Relaxed structures from a DFT study of the reaction Si-H + HF → Si-F + H2 of one molecule with one Si-H bond in hydrogenated amorphous silicon nitride (SiN:H) with 20% H (modelled as Si44N62H26)

They can include metastable forms, forms that only their symmetry keeps from distorting, and reference structures, such as a clean host or a free molecule. Many lattices were held, and may come from another functional. Learned potentials proposed many of the starting structures, and made any amorphous part.

A cell of the film with the gas or its products, at a minimum along the reaction's path (1 F, 27 H, 62 N and 44 Si atoms), relaxed in r2SCAN+rVV10:
134
Lattice="11.4759 -0.229 0.0506 -0.2291 11.1888 0.0693 0.0506 0.0698 11.2441" pbc="T T T"
N 0.916 3.942 0.139
Si 1.286 8.41 0.099
N 10.533 1.543 0.325
H 2.961 1.744 0.307
Si 6.825 8.429 0.357
N 8.293 9.378 0.357
N 1.125 6.763 0.536
H 0.188 9.24 0.636
N 5.556 9.599 0.572
H 8.782 3.962 0.712
N 2.827 8.937 0.723
N 9.785 4.11 0.847
N 2.602 1.885 1.249
F 7.221 2.035 1.254
H 6.122 6.562 1.467
Si 1.519 3.206 1.563
N 6.642 7.402 1.7
H 5.105 1.137 1.836
H 7.993 1.838 1.794
Si 10.453 1.147 1.951
Si 8.8 9.667 2.043
Si 1.257 6.243 2.163
N 4.671 0.327 2.29
Si 5.503 10.101 2.269
N 1.99 4.662 2.389
Si 9.897 4.847 2.403
N 10.289 10.609 2.377
Si 2.957 0.733 2.5
N 0.228 2.356 2.523
Si 2.855 8.954 2.46
H 9.132 1.551 2.567
N 8.294 5.528 2.725
N 11.09 6.097 2.741
N 9.083 8.157 2.789
N 1.836 10.391 2.809
H 4.871 6.272 2.931
Si 7.738 7.124 2.94
N 7.217 10.171 2.885
N 2.22 7.417 2.998
H 2.752 4.629 3.062
N 4.509 8.931 3.108
Si 0.172 10.387 3.472
Si 10.333 7.367 3.677
N 2.478 1.79 3.816
Si 5.156 7.425 3.817
N 9.758 3.954 3.969
Si 0.804 2 4.068
H 4.721 0.731 4.271
Si 8.552 5.12 4.354
N 6.798 7.309 4.435
N 11.199 8.687 4.378
H 7.316 1.658 4.548
Si 7.441 10.577 4.611
N 0.384 0.417 4.66
Si 2.555 7.202 4.656
N 6.845 0.818 4.877
N 9.511 6.489 4.916
N 9.232 -0.077 4.985
H 9.743 10.422 5.059
N 4.392 0.75 5.239
H 7.423 4.741 5.175
H 5.448 4.798 5.237
N 4.18 7.048 5.17
N 0.484 3.221 5.27
N 1.767 5.837 5.339
Si 3.07 1.703 5.41
N 2.085 8.69 5.38
Si 10.301 3.548 5.542
N 3.3 3.363 5.819
Si 1.793 4.191 5.851
Si 0.477 8.778 5.91
H 2.774 9.044 6.036
N 7.035 9.513 5.966
N 8.929 2.619 6.101
Si 7.117 7.8 6.134
Si 5.747 1.078 6.174
Si 4.841 3.979 6.301
Si 0.587 0.356 6.391
Si 9.221 0.955 6.36
Si 9.929 6.383 6.559
N 2.05 1.147 6.661
N 6.002 2.737 6.665
N -0.018 7.373 6.803
N 10.343 4.706 6.902
Si 1.399 6.43 6.927
Si 4.35 6.768 6.851
Si 7.644 3.274 7.125
H 7.51 4.736 7.138
N 8.463 7.125 7.084
N 0.351 9.956 7.104
N 10.719 0.86 7.194
N 5.806 7.53 7.356
N 7.965 0.592 7.454
N 4.338 5.131 7.504
N 2.808 7.279 7.516
Si 6.827 10.341 7.493
H 2.295 1.412 7.612
N 1.452 4.715 7.559
N 5.287 11.121 7.573
H 8.239 7.136 8.079
Si 11.212 4.258 8.39
H 4.236 1.845 8.603
Si 3.003 4.77 8.573
N 8.046 2.909 8.766
Si 0.23 9.703 8.836
Si 10.793 1.036 8.9
N 7.205 9.417 8.906
Si 5.005 0.647 9.001
Si 5.983 8.122 8.984
Si 7.919 1.239 9.063
N 10.924 2.749 9.244
H 3.137 3.429 9.157
Si 2.83 7.62 9.178
N 0.603 0.179 9.328
N 10.133 8.943 9.412
H 7.692 3.559 9.461
N 9.296 0.346 9.636
N 11.25 5.367 9.616
H 10.074 7.93 9.56
N 4.341 8.375 9.602
N 1.45 8.644 9.605
N 2.631 5.945 9.771
N 6.46 0.921 9.868
Si 8.726 9.821 9.911
H 2.753 11.092 9.889
N 3.733 11.032 10.174
H 0.781 0.276 10.331
N 6.785 7.344 10.29
Si 1.1 5.598 10.602
H 6.403 6.458 10.616
H 6.453 0.905 10.883
Si 4.141 9.533 10.923
H 9.938 1.047 10.996
Si 10.875 3.227 10.977

A cell of the film with the gas or its products, at a minimum along the reaction's path (1 F, 27 H, 62 N and 44 Si atoms), relaxed in r2SCAN+rVV10:
134
Lattice="11.4759 -0.229 0.0506 -0.2291 11.1888 0.0693 0.0506 0.0698 11.2441" pbc="T T T"
N 0.913 3.924 0.138
Si 1.284 8.394 0.106
N 10.562 1.51 0.332
H 2.956 1.725 0.31
Si 6.835 8.401 0.37
N 8.293 9.364 0.369
N 1.116 6.747 0.543
H 0.189 9.228 0.643
N 5.565 9.586 0.573
H 8.788 3.984 0.671
N 2.826 8.916 0.732
N 9.791 4.089 0.857
F 6.753 4.534 0.961
N 2.591 1.861 1.25
H 6.139 6.54 1.457
Si 1.51 3.184 1.565
H 5.05 1.078 1.726
H 7.327 4.868 1.728
N 6.636 7.389 1.722
Si 10.405 1.153 1.972
Si 8.804 9.659 2.055
Si 1.262 6.221 2.167
N 4.661 0.303 2.272
Si 5.5 10.078 2.281
N 1.988 4.642 2.392
Si 9.922 4.803 2.417
N 10.283 10.596 2.389
Si 2.946 0.713 2.503
H 9.085 1.544 2.522
N 0.214 2.352 2.53
Si 2.847 8.939 2.47
N 8.273 5.504 2.719
N 11.091 6.067 2.757
N 9.089 8.137 2.79
N 1.827 10.371 2.817
H 4.873 6.25 2.944
N 7.211 10.141 2.902
H 2.773 4.61 3.039
Si 7.733 7.137 2.967
N 2.217 7.398 3.006
N 4.503 8.913 3.116
Si 0.159 10.376 3.474
Si 10.338 7.349 3.681
N 2.47 1.771 3.819
Si 5.149 7.406 3.825
N 9.741 3.931 3.983
Si 0.794 1.986 4.069
H 4.724 0.728 4.274
Si 8.535 5.09 4.365
N 11.195 8.669 4.383
H 7.292 1.636 4.532
N 6.792 7.297 4.452
Si 7.433 10.557 4.628
N 0.377 0.402 4.666
Si 2.551 7.183 4.664
N 6.844 0.799 4.897
N 9.489 6.465 4.903
N 9.226 -0.113 5.011
H 9.738 10.387 5.082
N 4.386 0.728 5.239
H 7.393 4.717 5.168
H 5.431 4.788 5.239
N 4.176 7.034 5.182
N 0.473 3.203 5.277
N 1.764 5.819 5.346
Si 3.063 1.683 5.41
N 2.082 8.673 5.384
Si 10.29 3.522 5.559
N 3.29 3.344 5.822
Si 1.783 4.173 5.855
Si 0.475 8.763 5.913
H 2.771 9.027 6.041
N 7.004 9.5 5.985
N 8.923 2.596 6.127
Si 5.735 1.064 6.183
Si 7.102 7.79 6.153
Si 4.828 3.964 6.302
Si 0.584 0.34 6.397
Si 9.215 0.928 6.379
Si 9.918 6.367 6.553
N 2.051 1.127 6.668
N 5.989 2.725 6.658
N -0.028 7.354 6.792
N 10.33 4.692 6.905
Si 1.391 6.412 6.934
Si 4.341 6.748 6.862
Si 7.626 3.243 7.145
H 7.513 4.709 7.146
N 8.461 7.118 7.082
N 0.349 9.938 7.109
N 10.721 0.845 7.205
N 5.802 7.501 7.375
N 5.506 -0.055 7.533
N 7.971 0.565 7.481
N 4.324 5.111 7.509
N 2.799 7.262 7.524
Si 6.81 10.332 7.515
H 2.275 1.421 7.615
N 1.44 4.697 7.563
H 8.253 7.138 8.081
Si 11.199 4.25 8.399
Si 2.992 4.748 8.581
H 4.356 1.91 8.714
N 7.967 2.868 8.796
Si 0.234 9.687 8.841
Si 10.795 1.018 8.912
N 7.189 9.401 8.927
Si 5.985 8.084 9.007
Si 5.048 0.656 9.059
Si 7.921 1.2 9.104
H 3.118 3.403 9.156
Si 2.826 7.595 9.187
N 0.61 0.163 9.332
N 10.902 2.739 9.252
N 10.139 8.914 9.417
H 7.61 3.511 9.497
N 9.309 0.313 9.65
N 11.247 5.372 9.61
H 10.09 7.901 9.568
N 4.341 8.343 9.617
N 1.453 8.628 9.613
N 2.621 5.923 9.777
Si 8.735 9.791 9.92
H 2.781 11.056 9.86
N 6.501 0.874 9.982
N 3.75 11.01 10.183
H 0.79 0.26 10.336
N 6.799 7.317 10.309
Si 1.089 5.582 10.605
H 6.515 6.395 10.64
H 6.543 0.219 10.767
Si 4.138 9.505 10.93
H 9.956 1.019 11.012
Si 10.875 3.191 10.993

A cell of the film with the gas or its products, at a minimum along the reaction's path (1 F, 27 H, 62 N and 44 Si atoms), relaxed in r2SCAN+rVV10:
134
Lattice="11.4759 -0.229 0.0506 -0.2291 11.1888 0.0693 0.0506 0.0698 11.2441" pbc="T T T"
N 0.948 3.929 0.116
Si 1.311 8.397 0.08
N 10.597 1.52 0.294
H 2.949 1.719 0.277
Si 6.854 8.406 0.339
N 8.316 9.363 0.339
N 1.154 6.75 0.517
N 5.589 9.594 0.546
H 0.213 9.226 0.618
N 2.851 8.927 0.705
H 8.832 3.822 0.768
N 9.82 4.082 0.837
N 2.619 1.87 1.227
H 6.146 6.542 1.449
Si 1.535 3.191 1.548
H 5.066 1.064 1.675
N 6.662 7.385 1.682
Si 10.473 1.137 1.917
Si 8.817 9.661 2.033
Si 1.279 6.231 2.144
N 4.683 0.301 2.241
Si 5.526 10.079 2.258
F 9.001 1.551 2.441
N 2.007 4.648 2.374
Si 9.924 4.83 2.39
Si 2.873 8.945 2.444
N 10.303 10.606 2.363
Si 2.971 0.716 2.477
N 0.237 2.343 2.509
H 6.242 3.448 2.7
N 8.318 5.513 2.71
N 11.111 6.089 2.717
N 9.105 8.146 2.768
N 1.85 10.378 2.789
H 5.57 3.183 2.894
H 4.892 6.261 2.914
Si 7.762 7.111 2.924
N 7.23 10.135 2.875
N 2.243 7.405 2.979
H 2.764 4.612 3.053
N 4.528 8.916 3.091
Si 0.184 10.382 3.455
Si 10.356 7.358 3.656
N 2.5 1.781 3.789
Si 5.178 7.41 3.802
Si 0.824 1.988 4.05
N 9.795 3.959 3.963
H 4.76 0.739 4.237
Si 8.581 5.112 4.343
H 7.271 1.621 4.424
N 6.819 7.296 4.42
N 11.222 8.677 4.359
N 0.411 0.408 4.644
Si 2.577 7.19 4.637
Si 7.47 10.549 4.599
N 6.891 0.792 4.874
N 9.533 6.489 4.9
N 9.268 -0.145 4.996
H 9.755 10.33 5.106
N 4.427 0.75 5.203
H 7.454 4.732 5.165
H 5.476 4.808 5.227
N 4.201 7.035 5.155
N 0.511 3.206 5.255
N 1.788 5.827 5.319
Si 3.099 1.696 5.38
N 2.11 8.678 5.358
Si 10.326 3.532 5.528
N 3.327 3.357 5.79
Si 1.817 4.18 5.829
Si 0.503 8.767 5.888
H 2.798 9.03 6.018
N 7.036 9.496 5.958
Si 5.777 1.07 6.149
N 8.964 2.594 6.087
Si 7.134 7.785 6.122
Si 9.248 0.925 6.341
Si 4.868 3.973 6.277
Si 0.62 0.346 6.372
Si 9.951 6.373 6.542
N 2.09 1.132 6.639
N 6.029 2.73 6.624
Si 4.37 6.752 6.835
N 0.005 7.364 6.784
N 10.364 4.696 6.885
Si 1.42 6.418 6.908
Si 7.671 3.244 7.1
H 7.556 4.708 7.128
N 8.482 7.109 7.069
N 0.383 9.944 7.083
N 10.753 0.847 7.177
N 5.827 7.51 7.344
N 5.54 -0.049 7.5
N 8.005 0.569 7.451
N 1.475 4.702 7.538
N 4.359 5.115 7.487
N 2.829 7.266 7.497
Si 6.845 10.335 7.481
H 2.317 1.425 7.586
H 8.253 7.103 8.064
Si 11.234 4.25 8.371
Si 3.024 4.753 8.553
H 4.394 1.921 8.678
N 8.015 2.865 8.751
Si 0.262 9.69 8.813
Si 10.827 1.021 8.88
N 7.218 9.41 8.9
Si 5.082 0.665 9.024
Si 6.004 8.107 8.968
Si 7.956 1.203 9.072
H 3.15 3.41 9.134
N 10.94 2.739 9.223
Si 2.853 7.603 9.159
N 0.64 0.165 9.306
H 7.739 3.549 9.446
N 10.166 8.919 9.39
H 10.115 7.905 9.535
N 9.341 0.317 9.625
N 11.278 5.36 9.596
N 4.363 8.358 9.586
N 1.479 8.631 9.587
N 2.658 5.929 9.752
H 2.814 11.063 9.818
Si 8.764 9.795 9.894
N 6.533 0.888 9.954
N 3.78 11.023 10.15
H 0.821 0.262 10.308
N 6.806 7.325 10.271
Si 1.127 5.585 10.582
H 6.415 6.442 10.594
H 6.575 0.224 10.732
Si 4.162 9.518 10.903
H 9.996 1.023 10.971
Si 10.91 3.209 10.96

A cell of the film after the reaction, with the volatile product taken out (1 F, 25 H, 62 N and 44 Si atoms), relaxed in r2SCAN+rVV10:
132
Lattice="11.4759 -0.229 0.0506 -0.2291 11.1888 0.0693 0.0506 0.0698 11.2441" pbc="T T T"
N 0.945 3.93 0.117
Si 1.312 8.397 0.079
N 10.593 1.521 0.295
H 2.944 1.718 0.276
Si 6.857 8.409 0.34
N 8.317 9.368 0.341
N 1.155 6.75 0.515
N 5.59 9.595 0.545
H 0.214 9.226 0.616
N 2.852 8.927 0.705
H 8.828 3.81 0.776
N 9.813 4.083 0.835
N 2.615 1.869 1.227
H 6.15 6.543 1.446
Si 1.532 3.191 1.548
H 5.067 1.07 1.681
N 6.662 7.387 1.682
Si 10.472 1.137 1.917
Si 8.817 9.663 2.034
Si 1.278 6.23 2.143
N 4.683 0.305 2.243
Si 5.526 10.081 2.257
F 9 1.549 2.443
N 2.005 4.647 2.373
Si 9.92 4.832 2.389
Si 2.873 8.944 2.443
N 10.304 10.607 2.364
Si 2.97 0.717 2.477
N 0.235 2.343 2.51
N 8.315 5.515 2.711
N 11.109 6.09 2.713
N 9.105 8.148 2.769
N 1.85 10.378 2.789
H 4.894 6.26 2.915
Si 7.762 7.113 2.924
N 7.229 10.136 2.876
N 2.243 7.404 2.978
H 2.761 4.61 3.053
N 4.528 8.917 3.089
Si 0.184 10.382 3.455
Si 10.356 7.358 3.655
N 2.498 1.78 3.79
Si 5.18 7.412 3.801
N 9.794 3.96 3.963
Si 0.822 1.988 4.05
H 4.758 0.741 4.237
Si 8.581 5.114 4.343
H 7.3 1.627 4.449
N 6.82 7.299 4.419
N 11.222 8.677 4.358
N 0.409 0.407 4.644
Si 2.578 7.189 4.636
Si 7.467 10.552 4.599
N 6.888 0.797 4.869
N 9.534 6.489 4.899
N 9.265 -0.142 4.996
H 9.752 10.334 5.103
N 4.424 0.745 5.204
H 7.456 4.736 5.17
H 5.468 4.796 5.211
N 4.202 7.036 5.154
N 0.509 3.205 5.255
N 1.79 5.825 5.319
Si 3.097 1.692 5.381
N 2.11 8.677 5.358
Si 10.324 3.532 5.527
N 3.323 3.352 5.794
Si 1.815 4.179 5.83
Si 0.503 8.766 5.888
H 2.799 9.029 6.017
N 7.033 9.499 5.958
Si 5.774 1.071 6.148
N 8.962 2.594 6.087
Si 7.135 7.788 6.121
Si 9.248 0.926 6.343
Si 4.865 3.97 6.272
Si 0.618 0.344 6.373
Si 9.952 6.374 6.541
N 2.088 1.128 6.641
N 6.027 2.73 6.625
Si 4.372 6.752 6.833
N 0.006 7.363 6.783
N 10.363 4.696 6.885
Si 1.422 6.418 6.907
Si 7.668 3.244 7.101
H 7.553 4.708 7.13
N 8.484 7.114 7.068
N 0.38 9.942 7.083
N 10.752 0.847 7.178
N 5.829 7.509 7.345
N 5.539 -0.048 7.499
N 8.004 0.57 7.451
N 1.474 4.703 7.537
N 4.359 5.115 7.482
N 2.831 7.265 7.497
Si 6.843 10.337 7.482
H 2.314 1.424 7.587
H 8.257 7.111 8.063
Si 11.233 4.25 8.37
Si 3.024 4.752 8.55
H 4.392 1.921 8.68
N 8.014 2.865 8.752
Si 0.262 9.689 8.813
Si 10.827 1.021 8.881
N 7.216 9.412 8.9
Si 5.081 0.665 9.024
Si 6.007 8.104 8.969
Si 7.955 1.203 9.072
H 3.151 3.409 9.129
N 10.939 2.74 9.223
Si 2.855 7.601 9.159
N 0.639 0.164 9.306
H 7.743 3.551 9.447
N 10.166 8.918 9.391
H 10.115 7.905 9.537
N 9.341 0.317 9.624
N 11.278 5.36 9.595
N 4.366 8.354 9.589
N 1.48 8.63 9.586
N 2.658 5.926 9.75
H 2.813 11.059 9.817
Si 8.764 9.796 9.894
N 6.532 0.888 9.954
N 3.78 11.02 10.149
H 0.821 0.261 10.308
N 6.819 7.328 10.27
Si 1.127 5.585 10.581
H 6.463 6.431 10.593
H 6.574 0.222 10.731
Si 4.163 9.516 10.902
H 9.993 1.024 10.972
Si 10.906 3.21 10.96

A cell of the film after the reaction, with the volatile product taken out (1 F, 25 H, 62 N and 44 Si atoms), relaxed in r2SCAN+rVV10:
132
Lattice="11.4759 -0.229 0.0506 -0.2291 11.1888 0.0693 0.0506 0.0698 11.2441" pbc="T T T"
N 0.901 3.948 0.113
Si 1.263 8.415 0.076
N 10.549 1.542 0.289
H 2.899 1.738 0.276
Si 6.806 8.427 0.336
N 8.266 9.386 0.337
N 1.107 6.768 0.512
N 5.54 9.613 0.542
H 0.164 9.243 0.613
N 2.802 8.947 0.701
H 8.79 3.786 0.796
N 9.765 4.096 0.835
N 2.567 1.889 1.226
H 6.105 6.558 1.441
Si 1.484 3.21 1.546
H 5.018 1.09 1.68
N 6.613 7.405 1.678
Si 10.425 1.156 1.911
Si 8.767 9.682 2.03
Si 1.228 6.249 2.14
N 4.634 0.323 2.24
Si 5.476 10.1 2.254
F 8.953 1.572 2.43
N 1.955 4.666 2.372
Si 9.87 4.851 2.386
Si 2.823 8.963 2.439
N 10.255 10.625 2.36
Si 2.921 0.736 2.476
N 0.188 2.361 2.506
N 8.265 5.534 2.709
N 11.059 6.11 2.709
N 9.055 8.167 2.765
N 1.8 10.396 2.787
H 4.845 6.278 2.911
Si 7.712 7.132 2.921
N 7.179 10.155 2.872
N 2.192 7.423 2.975
H 2.71 4.63 3.053
N 4.478 8.935 3.086
Si 0.134 10.4 3.451
Si 10.305 7.378 3.652
N 2.449 1.797 3.79
Si 5.13 7.431 3.797
Si 0.773 2.006 4.048
N 9.745 3.979 3.959
H 4.71 0.762 4.236
Si 8.531 5.133 4.34
N 6.77 7.318 4.416
N 11.172 8.695 4.354
H 7.273 1.651 4.468
N 0.358 0.425 4.641
Si 2.528 7.209 4.632
Si 7.416 10.574 4.595
N 6.837 0.821 4.864
N 9.485 6.507 4.896
N 9.213 -0.117 4.991
N 4.153 7.055 5.15
H 9.704 10.361 5.093
N 4.375 0.762 5.202
H 5.416 4.814 5.205
H 7.407 4.756 5.169
N 0.459 3.224 5.253
N 1.741 5.844 5.314
Si 3.048 1.709 5.381
N 2.06 8.696 5.355
Si 10.274 3.552 5.524
N 3.274 3.37 5.793
Si 1.766 4.197 5.827
Si 0.452 8.785 5.884
H 2.748 9.047 6.014
N 6.983 9.52 5.953
Si 5.726 1.092 6.145
N 8.912 2.614 6.083
Si 7.085 7.809 6.117
Si 9.199 0.947 6.341
Si 4.816 3.99 6.269
Si 0.568 0.362 6.369
Si 9.902 6.393 6.537
N 2.038 1.146 6.638
N 5.979 2.751 6.623
Si 4.322 6.772 6.829
N -0.043 7.381 6.78
N 10.313 4.715 6.883
Si 1.373 6.438 6.902
Si 7.62 3.264 7.1
H 7.507 4.728 7.13
N 8.435 7.135 7.063
N 0.33 9.96 7.08
N 10.703 0.865 7.174
N 5.779 7.53 7.34
N 7.954 0.592 7.448
N 5.489 -0.027 7.498
N 1.424 4.723 7.534
N 4.31 5.135 7.478
N 2.782 7.286 7.493
Si 6.793 10.358 7.478
H 2.26 1.443 7.585
H 8.208 7.135 8.058
Si 11.185 4.268 8.367
Si 2.976 4.772 8.545
H 4.348 1.944 8.682
N 7.966 2.883 8.749
Si 0.212 9.707 8.81
Si 10.778 1.039 8.878
N 7.168 9.431 8.896
Si 5.033 0.685 9.023
Si 5.957 8.125 8.965
Si 7.906 1.222 9.071
H 3.103 3.429 9.124
N 10.893 2.757 9.218
Si 2.805 7.621 9.155
N 0.591 0.182 9.302
H 7.725 3.578 9.446
N 10.117 8.936 9.388
H 10.065 7.923 9.536
N 9.292 0.335 9.621
N 11.226 5.371 9.598
N 4.316 8.375 9.584
N 1.43 8.648 9.582
N 2.609 5.947 9.745
H 2.764 11.082 9.814
Si 8.714 9.815 9.89
N 6.485 0.904 9.953
N 3.73 11.042 10.147
H 0.771 0.279 10.305
N 6.765 7.347 10.266
Si 1.08 5.602 10.579
H 6.401 6.453 10.588
H 6.528 0.235 10.728
Si 4.113 9.537 10.899
H 9.949 1.044 10.967
Si 10.862 3.233 10.953

A cell of the film with the gas or its products, at a minimum along the reaction's path (1 F, 27 H, 62 N and 44 Si atoms), relaxed in r2SCAN+rVV10:
134
Lattice="11.4759 -0.229 0.0506 -0.2291 11.1888 0.0693 0.0506 0.0698 11.2441" pbc="T T T"
N 0.907 4.014 0.119
Si 1.279 8.486 0.089
N 10.56 1.601 0.322
H 2.954 1.791 0.287
Si 6.816 8.471 0.356
N 8.281 9.429 0.352
N 1.109 6.836 0.524
H 0.182 9.316 0.627
N 5.557 9.67 0.559
H 8.776 4.06 0.692
N 2.819 9.005 0.718
N 9.781 4.173 0.843
F 4.465 5.072 0.917
N 2.576 1.929 1.222
H 3.611 5.006 1.37
Si 1.499 3.25 1.531
H 6.055 6.63 1.474
H 5.038 1.16 1.698
N 6.613 7.453 1.699
Si 10.401 1.242 1.962
Si 8.794 9.733 2.041
Si 1.245 6.322 2.145
N 4.654 0.388 2.254
N 2.075 4.742 2.298
Si 5.496 10.163 2.267
Si 9.887 4.892 2.408
N 10.275 10.681 2.372
Si 2.94 0.794 2.486
H 9.089 1.64 2.523
N 0.216 2.449 2.518
Si 2.846 9.025 2.457
N 8.289 5.587 2.724
N 11.092 6.138 2.75
N 9.074 8.21 2.77
N 1.822 10.456 2.804
Si 7.723 7.18 2.928
N 7.206 10.231 2.885
H 4.863 6.344 2.95
N 2.212 7.482 2.99
N 4.498 9.002 3.105
H 2.59 4.644 3.175
Si 0.15 10.457 3.458
Si 10.321 7.427 3.669
N 2.47 1.864 3.799
Si 5.152 7.495 3.819
N 9.744 4.015 3.977
Si 0.793 2.07 4.058
H 4.726 0.816 4.256
Si 8.54 5.185 4.356
N 6.795 7.378 4.434
N 11.186 8.751 4.366
H 7.292 1.72 4.519
N 0.375 0.487 4.648
Si 2.55 7.268 4.649
Si 7.432 10.638 4.612
N 6.846 0.882 4.886
N 9.503 6.554 4.911
N 9.226 -0.033 4.997
H 9.73 10.459 5.076
N 4.387 0.813 5.22
H 7.414 4.811 5.183
H 5.429 4.877 5.231
N 4.172 7.127 5.173
N 0.475 3.287 5.266
N 1.766 5.895 5.328
Si 3.064 1.768 5.393
N 2.074 8.755 5.365
Si 10.286 3.607 5.546
N 3.289 3.427 5.813
Si 1.781 4.252 5.859
Si 0.466 8.843 5.895
H 2.761 9.108 6.025
N 7.007 9.58 5.969
N 8.922 2.676 6.117
Si 7.105 7.867 6.133
Si 5.734 1.148 6.168
Si 4.829 4.051 6.293
Si 0.582 0.422 6.379
Si 9.213 1.009 6.365
N 2.05 1.207 6.649
N 5.988 2.808 6.644
Si 9.918 6.449 6.553
Si 4.339 6.836 6.849
N -0.025 7.437 6.789
N 10.328 4.772 6.897
Si 1.392 6.496 6.918
Si 7.626 3.326 7.128
N 8.454 7.193 7.08
N 0.342 10.02 7.09
N 10.72 0.928 7.19
H 7.511 4.79 7.15
N 5.798 7.59 7.357
N 5.507 0.029 7.519
N 7.974 0.643 7.47
N 4.32 5.197 7.5
N 2.796 7.351 7.506
Si 6.811 10.411 7.497
H 2.276 1.498 7.596
N 1.437 4.782 7.555
H 8.228 7.192 8.074
Si 11.191 4.33 8.385
Si 2.99 4.836 8.574
H 4.365 2.001 8.7
N 7.968 2.943 8.779
Si 0.226 9.771 8.823
Si 10.792 1.099 8.896
N 7.187 9.482 8.913
Si 5.049 0.743 9.044
Si 5.971 8.179 8.986
Si 7.921 1.277 9.092
N 10.9 2.818 9.238
H 3.117 3.495 9.156
Si 2.816 7.686 9.168
N 0.607 0.245 9.316
N 10.134 8.996 9.402
H 7.62 3.598 9.472
H 10.085 7.982 9.546
N 9.309 0.392 9.642
N 11.222 5.448 9.602
N 4.328 8.438 9.596
N 1.445 8.717 9.597
N 2.597 6.019 9.752
H 2.78 11.141 9.836
Si 8.729 9.869 9.909
N 6.501 0.957 9.974
N 3.746 11.101 10.168
H 0.79 0.34 10.319
N 6.758 7.39 10.291
Si 1.073 5.674 10.582
H 6.332 6.526 10.626
H 6.542 0.286 10.746
Si 4.13 9.594 10.915
H 9.968 1.097 11
Si 10.864 3.282 10.975

A cell of the film with the gas or its products, at a minimum along the reaction's path (1 F, 27 H, 62 N and 44 Si atoms), relaxed in r2SCAN+rVV10:
134
Lattice="11.4759 -0.229 0.0506 -0.2291 11.1888 0.0693 0.0506 0.0698 11.2441" pbc="T T T"
N 0.869 4.034 0.106
Si 1.248 8.503 0.067
N 10.522 1.612 0.299
H 2.898 1.828 0.265
Si 6.804 8.515 0.319
N 8.262 9.47 0.325
N 1.081 6.858 0.505
N 5.532 9.698 0.526
H 0.157 9.343 0.602
H 8.744 4.009 0.706
N 2.793 9.025 0.691
N 9.745 4.186 0.82
N 2.565 1.979 1.215
Si 1.475 3.298 1.535
H 6.024 6.703 1.46
H 5.003 1.152 1.656
N 6.612 7.505 1.664
Si 10.372 1.258 1.941
Si 8.77 9.761 2.018
Si 1.217 6.332 2.131
N 4.622 0.393 2.229
Si 5.472 10.176 2.237
N 1.953 4.755 2.36
Si 9.858 4.926 2.378
Si 2.806 9.044 2.427
N 10.248 10.701 2.353
Si 2.91 0.82 2.463
H 9.054 1.654 2.495
N 0.184 2.456 2.493
N 8.252 5.612 2.697
N 11.049 6.178 2.71
H 5.847 3.727 2.82
N 9.046 8.243 2.753
N 1.793 10.479 2.777
H 2.801 4.755 2.923
F 4.794 6.241 2.884
Si 7.702 7.21 2.9
N 7.177 10.256 2.858
H 5.561 3.068 3.026
N 2.163 7.517 2.97
N 4.475 8.997 3.064
Si 0.123 10.482 3.438
Si 10.295 7.454 3.645
N 2.442 1.878 3.78
Si 5.119 7.541 3.827
N 9.719 4.045 3.948
Si 0.765 2.095 4.032
H 4.695 0.834 4.233
Si 8.512 5.208 4.328
N 11.157 8.777 4.347
N 6.755 7.4 4.401
H 7.265 1.743 4.491
N 0.348 0.511 4.628
Si 2.504 7.298 4.625
Si 7.406 10.664 4.585
N 6.817 0.905 4.856
N 9.467 6.582 4.886
N 9.199 -0.011 4.973
H 9.705 10.484 5.049
N 4.133 7.153 5.148
N 4.359 0.838 5.198
N 0.448 3.311 5.241
H 7.382 4.836 5.151
H 5.418 4.925 5.235
N 1.729 5.932 5.313
N 2.045 8.787 5.349
Si 3.037 1.796 5.37
Si 10.264 3.634 5.516
N 3.267 3.458 5.78
Si 1.757 4.284 5.813
Si 0.436 8.872 5.877
N 6.977 9.603 5.94
H 2.73 9.133 6.014
Si 5.708 1.175 6.14
N 8.897 2.702 6.081
Si 7.076 7.891 6.11
Si 9.19 1.037 6.337
Si 4.804 4.079 6.27
Si 0.558 0.451 6.358
Si 9.889 6.474 6.528
N 2.026 1.238 6.629
N 5.963 2.835 6.615
Si 4.305 6.854 6.828
N -0.059 7.467 6.769
N 10.301 4.798 6.873
Si 1.355 6.52 6.902
Si 7.603 3.351 7.094
H 7.488 4.815 7.12
N 8.423 7.217 7.054
N 0.317 10.05 7.071
N 10.694 0.957 7.166
N 5.766 7.613 7.329
N 7.944 0.673 7.438
N 5.48 0.055 7.491
N 1.412 4.802 7.526
N 4.292 5.219 7.482
N 2.765 7.37 7.489
Si 6.784 10.44 7.468
H 2.243 1.543 7.574
H 8.199 7.221 8.05
Si 11.17 4.357 8.362
Si 2.955 4.854 8.547
H 4.338 2.026 8.673
N 7.946 2.967 8.744
Si 0.203 9.796 8.801
Si 10.766 1.127 8.872
N 7.158 9.513 8.884
Si 5.022 0.768 9.016
Si 5.945 8.206 8.955
Si 7.894 1.305 9.061
H 3.084 3.511 9.126
N 10.871 2.846 9.219
Si 2.791 7.702 9.151
N 0.579 0.271 9.296
H 7.652 3.644 9.44
N 10.109 9.021 9.376
H 10.061 8.007 9.523
N 9.281 0.42 9.609
N 11.217 5.487 9.566
N 4.305 8.455 9.575
N 1.421 8.738 9.575
N 2.59 6.03 9.745
H 2.752 11.166 9.807
N 6.474 0.988 9.947
Si 8.708 9.899 9.878
N 3.719 11.123 10.138
H 0.755 0.365 10.3
N 6.758 7.43 10.254
Si 1.052 5.692 10.57
H 6.388 6.542 10.587
H 6.517 0.313 10.716
Si 4.102 9.618 10.887
H 9.926 1.114 10.976
Si 10.836 3.291 10.962
